Relaxed structures from a DFT study of the reaction Ru(chd)(CO)3 → Ru(chd)(CO)2* + CO (neutral ligand's displacement; chd = 1,3-cyclohexadiene) on α-cristobalite SiO2(101) with 4.9 single silanols per nm²

They can include metastable forms and reference structures, such as a clean host or a free molecule. Learned potentials proposed many of the starting structures, and made any amorphous part.

A slab (C8H24O66RuSi32), relaxed in r2SCAN+rVV10 with the first 40 atoms held:
131
Lattice="12.8567 0 0 -2.0524 12.6918 0 0 0 27.5" pbc="T T F"
H 7.08 2.814 6
H 3.353 5.987 6
H -0.375 9.16 6
H 8.755 12.333 6
H 1.73 0.184 6.474
H 10.859 3.357 6.474
H 7.132 6.53 6.474
H 3.405 9.703 6.474
O 5.86 1.102 7.332
O 2.133 4.275 7.332
O 11.262 7.448 7.332
O 7.535 10.621 7.332
Si 6.589 2.542 7.355
Si 2.862 5.715 7.355
Si -0.866 8.888 7.355
Si 8.264 12.061 7.355
Si 2.254 0.295 7.843
O 9.267 0.518 7.773
Si 11.383 3.467 7.843
O 5.539 3.691 7.773
Si 7.656 6.64 7.843
O 1.812 6.864 7.773
Si 3.929 9.813 7.843
O 10.941 10.037 7.773
O 0 2.816 7.898
O 9.129 5.989 7.898
O 5.402 9.162 7.898
O 1.675 12.335 7.898
Si 5.232 0.017 8.345
O 2.383 1.84 8.29
Si 1.505 3.19 8.345
O 11.512 5.013 8.29
Si 10.634 6.363 8.345
O 7.785 8.186 8.29
Si 6.907 9.536 8.345
O 4.058 11.358 8.29
O 7.806 2.577 8.414
O 4.078 5.75 8.414
O 0.351 8.923 8.414
O 9.481 12.096 8.414
Si 9.11 1.723 8.845
Si 10.776 11.237 8.849
O 10.409 2.679 8.864
Si 5.377 4.892 8.858
O 6.681 5.846 8.863
Si 1.649 8.065 8.854
O 2.953 9.02 8.865
O -0.774 12.187 8.866
O 5.239 0.629 9.845
O 1.528 3.845 9.813
O 10.668 7.002 9.823
O 6.93 10.173 9.826
O 8.945 1.148 10.343
O 10.534 10.655 10.335
O 5.19 4.332 10.366
O 1.451 7.496 10.354
O 0.175 2.107 11.234
O 9.238 5.306 11.224
O 5.521 8.457 11.226
Si 4.618 0.366 11.314
Si 0.896 3.558 11.263
Si 10.01 6.729 11.264
Si 6.285 9.884 11.271
O 1.777 11.643 11.285
O -0.166 4.72 11.625
O 8.979 7.919 11.613
O 5.243 11.063 11.639
O 3.611 1.566 11.704
Si 9.455 1.35 11.865
Si 5.684 4.512 11.901
Si 1.936 7.663 11.891
Si 11.06 10.814 11.856
O -0.332 10.152 11.992
O 10.928 0.748 12.107
O 7.164 3.906 12.107
O 3.419 7.067 12.091
O 9.543 2.906 12.282
O 5.79 6.069 12.321
O 2.032 9.215 12.332
O -1.636 12.367 12.266
O 5.808 0.359 12.414
Si 12.484 1.081 12.372
O 2.083 3.623 12.352
Si 8.707 4.283 12.37
O 11.172 6.743 12.388
Si 4.957 7.45 12.373
O 7.451 9.915 12.388
Si 1.18 10.588 12.359
Si 5.101 12.229 12.749
O 8.411 0.541 12.792
Si 3.365 2.74 12.796
Si -0.379 5.862 12.755
O 0.908 6.84 12.831
Si 8.759 9.042 12.761
O 10.036 10.033 12.836
O 4.667 3.7 12.862
O -0.152 1.761 13.833
O 8.911 4.985 13.828
O 5.114 8.188 13.82
O 1.318 11.352 13.781
H 0.76 1.764 14.163
O 2.9 2.155 14.232
H 6.936 2.212 14.249
H 9.802 4.919 14.199
O -0.743 5.171 14.183
H 5.996 8.17 14.213
O 8.416 8.327 14.179
O 5.042 11.537 14.233
H 8.735 7.428 14.313
H 4.783 10.608 14.28
H -0.329 4.327 14.391
H 1.056 10.944 14.607
H 3.376 1.471 14.72
H 9.097 1.305 15.113
C 7.034 2.066 15.321
C 8.286 1.558 15.787
H 5.256 3.151 15.829
H 6.737 4.06 16.039
Ru 6.733 0.036 16.232
C 4.883 0.105 16.179
C 6.287 3.07 16.18
O 3.74 0.313 16.276
C 8.346 1.19 17.143
C 4.828 11.196 17.321
H 9.227 0.733 17.576
C 6.329 2.662 17.663
C 7.084 1.36 17.842
O 4.898 10.296 18.036
H 5.317 2.539 18.055
H 6.802 3.442 18.27
H 7.035 0.946 18.845
